Relaxed crystal structures

BaBeB5 (P4mm), relaxed in r2SCAN:
{"group": "P4mm", "cell": {"a": 4.303, "c": 4.542}, "sites": [["Ba", "1a", 0, 0, 0], ["Be", "1b", 0.5, 0.5, 0.7928], ["B", "1b", 0.5, 0.5, 0.2206], ["B", "4f", 0.1962, 0.5, 0.4789]]}

LiBaB8 (P4mm), relaxed in r2SCAN:
{"group": "P4mm", "cell": {"a": 4.258, "c": 17.111}, "sites": [["Ba", "1a", 0, 0, 0.253], ["Ba", "1a", 0, 0, 0.4932], ["Ba", "1a", 0, 0, 0.7396], ["Li", "2c", 0.5, 0, 0.9834], ["Li", "1a", 0, 0, 0.084], ["B", "4f", 0.2047, 0.5, 0.1173], ["B", "4f", 0.2048, 0.5, 0.3687], ["B", "4f", 0.2049, 0.5, 0.6176], ["B", "4f", 0.2045, 0.5, 0.8654], ["B", "1b", 0.5, 0.5, 0.0419], ["B", "1b", 0.5, 0.5, 0.1922], ["B", "1b", 0.5, 0.5, 0.2946], ["B", "1b", 0.5, 0.5, 0.4421], ["B", "1b", 0.5, 0.5, 0.5441], ["B", "1b", 0.5, 0.5, 0.6907], ["B", "1b", 0.5, 0.5, 0.7931], ["B", "1b", 0.5, 0.5, 0.9386]]}

BaMgB8 (P4mm), relaxed in r2SCAN:
{"group": "P4mm", "cell": {"a": 4.299, "c": 17.424}, "sites": [["Ba", "1a", 0, 0, 0.26], ["Ba", "1a", 0, 0, 0.4967], ["Ba", "1a", 0, 0, 0.7363], ["Mg", "2c", 0.5, 0, 0.9833], ["Mg", "1a", 0, 0, 0.0854], ["B", "4f", 0.2013, 0.5, 0.1281], ["B", "4f", 0.2056, 0.5, 0.3739], ["B", "4f", 0.2053, 0.5, 0.6179], ["B", "4f", 0.203, 0.5, 0.8593], ["B", "1b", 0.5, 0.5, 0.0514], ["B", "1b", 0.5, 0.5, 0.201], ["B", "1b", 0.5, 0.5, 0.3011], ["B", "1b", 0.5, 0.5, 0.4459], ["B", "1b", 0.5, 0.5, 0.5459], ["B", "1b", 0.5, 0.5, 0.6896], ["B", "1b", 0.5, 0.5, 0.7893], ["B", "1b", 0.5, 0.5, 0.9327]]}

Li2Ba2B15 (P4/mmm), relaxed in r2SCAN:
{"group": "P4/mmm", "cell": {"a": 4.254, "c": 21.526}, "sites": [["Ba", "2g", 0, 0, 0.2091], ["Ba", "2g", 0, 0, 0.4019], ["Li", "2f", 0, 0.5, 0], ["Li", "2g", 0, 0, 0.0712], ["B", "8t", 0.2048, 0.5, 0.1028], ["B", "8t", 0.2049, 0.5, 0.302], ["B", "4o", 0.2051, 0.5, 0.5], ["B", "2h", 0.5, 0.5, 0.0422], ["B", "2h", 0.5, 0.5, 0.1618], ["B", "2h", 0.5, 0.5, 0.2433], ["B", "2h", 0.5, 0.5, 0.3604], ["B", "2h", 0.5, 0.5, 0.4416]]}

Li5Ba4B30 (P4/m), relaxed in r2SCAN:
{"group": "P4/m", "cell": {"a": 9.608, "c": 4.251}, "sites": [["Ba", "4j", 0.4139, 0.792, 0], ["Li", "4j", 0.1551, 0.9225, 0], ["Li", "1b", 0, 0, 0.5], ["B", "4k", 0.4182, 0.0413, 0.5], ["B", "4k", 0.1824, 0.161, 0.5], ["B", "4k", 0.3582, 0.2189, 0.5], ["B", "4k", 0.2427, 0.9809, 0.5], ["B", "8l", 0.2991, 0.0998, 0.2048], ["B", "4k", 0.6173, 0.4396, 0.5], ["B", "2h", 0.5, 0.5, 0.2043]]}

Li5Ba4B30 (P4/m), relaxed in PBEsol:
{"group": "P4/m", "cell": {"a": 9.561, "c": 4.224}, "sites": [["Ba", "4j", 0.4141, 0.7913, 0], ["Li", "4j", 0.1552, 0.9225, 0], ["Li", "1b", 0, 0, 0.5], ["B", "4k", 0.4188, 0.0413, 0.5], ["B", "4k", 0.1823, 0.161, 0.5], ["B", "4k", 0.3589, 0.2191, 0.5], ["B", "4k", 0.2427, 0.9809, 0.5], ["B", "8l", 0.2999, 0.1001, 0.2042], ["B", "4k", 0.6177, 0.4397, 0.5], ["B", "2h", 0.5, 0.5, 0.2037]]}

Li4Ba4ScB30 (P4/m), relaxed in r2SCAN:
{"group": "P4/m", "cell": {"a": 9.642, "c": 4.28}, "sites": [["Ba", "4j", 0.4147, 0.7906, 0], ["Li", "4j", 0.1605, 0.9207, 0], ["Sc", "1b", 0, 0, 0.5], ["B", "4k", 0.4193, 0.042, 0.5], ["B", "4k", 0.1855, 0.1669, 0.5], ["B", "4k", 0.3596, 0.2194, 0.5], ["B", "4k", 0.2491, 0.9782, 0.5], ["B", "8l", 0.3002, 0.1003, 0.2034], ["B", "4k", 0.617, 0.4399, 0.5], ["B", "2h", 0.5, 0.5, 0.2044]]}

Li4Ba4TiB30 (P4/m), relaxed in r2SCAN:
{"group": "P4/m", "cell": {"a": 9.622, "c": 4.272}, "sites": [["Ba", "4j", 0.414, 0.7914, 0], ["Li", "4j", 0.1575, 0.9224, 0], ["Ti", "1b", 0, 0, 0.5], ["B", "4k", 0.4188, 0.0416, 0.5], ["B", "4k", 0.1836, 0.163, 0.5], ["B", "4k", 0.3585, 0.2195, 0.5], ["B", "4k", 0.2455, 0.9802, 0.5], ["B", "8l", 0.3019, 0.1009, 0.2025], ["B", "4k", 0.6169, 0.4393, 0.5], ["B", "2h", 0.5, 0.5, 0.2043]]}

Li4Ba4MgB30 (P4/m), relaxed in r2SCAN:
{"group": "P4/m", "cell": {"a": 9.646, "c": 4.255}, "sites": [["Ba", "4j", 0.4129, 0.7915, 0], ["Li", "4j", 0.1554, 0.9226, 0], ["Mg", "1b", 0, 0, 0.5], ["B", "4k", 0.4194, 0.0417, 0.5], ["B", "4k", 0.1852, 0.1635, 0.5], ["B", "4k", 0.3601, 0.2191, 0.5], ["B", "4k", 0.2463, 0.9805, 0.5], ["B", "8l", 0.3008, 0.1002, 0.2041], ["B", "4k", 0.6174, 0.4406, 0.5], ["B", "2h", 0.5, 0.5, 0.2044]]}

Li4Ba4BeB29 (P4mm), relaxed in r2SCAN:
{"group": "P4mm", "cell": {"a": 4.263, "c": 21.87}, "sites": [["Ba", "1a", 0, 0, 0.2065], ["Ba", "1a", 0, 0, 0.3988], ["Ba", "1a", 0, 0, 0.5957], ["Ba", "1a", 0, 0, 0.7922], ["Li", "2c", 0.5, 0, -0.0002], ["Li", "1a", 0, 0, 0.0696], ["Li", "1a", 0, 0, 0.9297], ["Be", "1b", 0.5, 0.5, 0.5572], ["B", "4f", 0.2053, 0.5, 0.1006], ["B", "4f", 0.2053, 0.5, 0.2967], ["B", "4f", 0.2005, 0.5, 0.4905], ["B", "4f", 0.2054, 0.5, 0.7026], ["B", "4f", 0.2055, 0.5, 0.8992], ["B", "1b", 0.5, 0.5, 0.0412], ["B", "1b", 0.5, 0.5, 0.1586], ["B", "1b", 0.5, 0.5, 0.2389], ["B", "1b", 0.5, 0.5, 0.3543], ["B", "1b", 0.5, 0.5, 0.434], ["B", "1b", 0.5, 0.5, 0.6453], ["B", "1b", 0.5, 0.5, 0.7607], ["B", "1b", 0.5, 0.5, 0.8411], ["B", "1b", 0.5, 0.5, 0.9585]]}

Li3Ba3BeB23 (P4mm), relaxed in r2SCAN:
{"group": "P4mm", "cell": {"a": 4.263, "c": 17.483}, "sites": [["Ba", "1a", 0, 0, 0.2497], ["Ba", "1a", 0, 0, 0.4943], ["Ba", "1a", 0, 0, 0.7397], ["Li", "2c", 0.5, 0, 0.9813], ["Li", "1a", 0, 0, 0.0837], ["Be", "1b", 0.5, 0.5, 0.5427], ["B", "4f", 0.2054, 0.5, 0.1136], ["B", "4f", 0.2054, 0.5, 0.3606], ["B", "4f", 0.2008, 0.5, 0.6258], ["B", "4f", 0.2047, 0.5, 0.8673], ["B", "1b", 0.5, 0.5, 0.0397], ["B", "1b", 0.5, 0.5, 0.1871], ["B", "1b", 0.5, 0.5, 0.2877], ["B", "1b", 0.5, 0.5, 0.4323], ["B", "1b", 0.5, 0.5, 0.6963], ["B", "1b", 0.5, 0.5, 0.7963], ["B", "1b", 0.5, 0.5, 0.939]]}

LiBaB8 (P4/nmm), relaxed in r2SCAN:
{"group": "P4/nmm", "origin": 1, "cell": {"a": 6.02, "c": 17.113}, "sites": [["Ba", "2c", 0, 0.5, 0.2607], ["Ba", "2c", 0, 0.5, 0.5001], ["Ba", "2c", 0, 0.5, 0.7461], ["Li", "2c", 0, 0.5, 0.0941], ["Li", "4d", 0.25, 0.25, 0], ["B", "16k", 0.1482, 0.147, 0.1257], ["B", "16k", 0.1477, 0.1475, 0.3755], ["B", "4f", 0, 0, 0.0517], ["B", "4f", 0, 0, 0.1993], ["B", "4f", 0, 0, 0.3019], ["B", "4f", 0, 0, 0.449]]}

Li6Ba6BeB47 (P4mm), relaxed in r2SCAN:
{"group": "P4mm", "cell": {"a": 4.26, "c": 34.594}, "sites": [["Ba", "1a", 0, 0, 0.1262], ["Ba", "1a", 0, 0, 0.2498], ["Ba", "1a", 0, 0, 0.3738], ["Ba", "1a", 0, 0, 0.6302], ["Ba", "1a", 0, 0, 0.749], ["Ba", "1a", 0, 0, 0.8708], ["Li", "2c", 0.5, 0, 0.4959], ["Li", "2c", 0.5, 0, 0.9915], ["Li", "1a", 0, 0, 0.0423], ["Li", "1a", 0, 0, 0.5466], ["Be", "1b", 0.5, 0.5, 0.2743], ["B", "4f", 0.205, 0.5, 0.0575], ["B", "4f", 0.2054, 0.5, 0.1823], ["B", "4f", 0.2008, 0.5, 0.3163], ["B", "4f", 0.2047, 0.5, 0.4383], ["B", "4f", 0.2049, 0.5, 0.563], ["B", "4f", 0.2048, 0.5, 0.6874], ["B", "4f", 0.205, 0.5, 0.8105], ["B", "4f", 0.2045, 0.5, 0.933], ["B", "1b", 0.5, 0.5, 0.0202], ["B", "1b", 0.5, 0.5, 0.0946], ["B", "1b", 0.5, 0.5, 0.1454], ["B", "1b", 0.5, 0.5, 0.2185], ["B", "1b", 0.5, 0.5, 0.3519], ["B", "1b", 0.5, 0.5, 0.4025], ["B", "1b", 0.5, 0.5, 0.4746], ["B", "1b", 0.5, 0.5, 0.5256], ["B", "1b", 0.5, 0.5, 0.6], ["B", "1b", 0.5, 0.5, 0.6507], ["B", "1b", 0.5, 0.5, 0.7237], ["B", "1b", 0.5, 0.5, 0.7741], ["B", "1b", 0.5, 0.5, 0.8466], ["B", "1b", 0.5, 0.5, 0.8972], ["B", "1b", 0.5, 0.5, 0.9692]]}
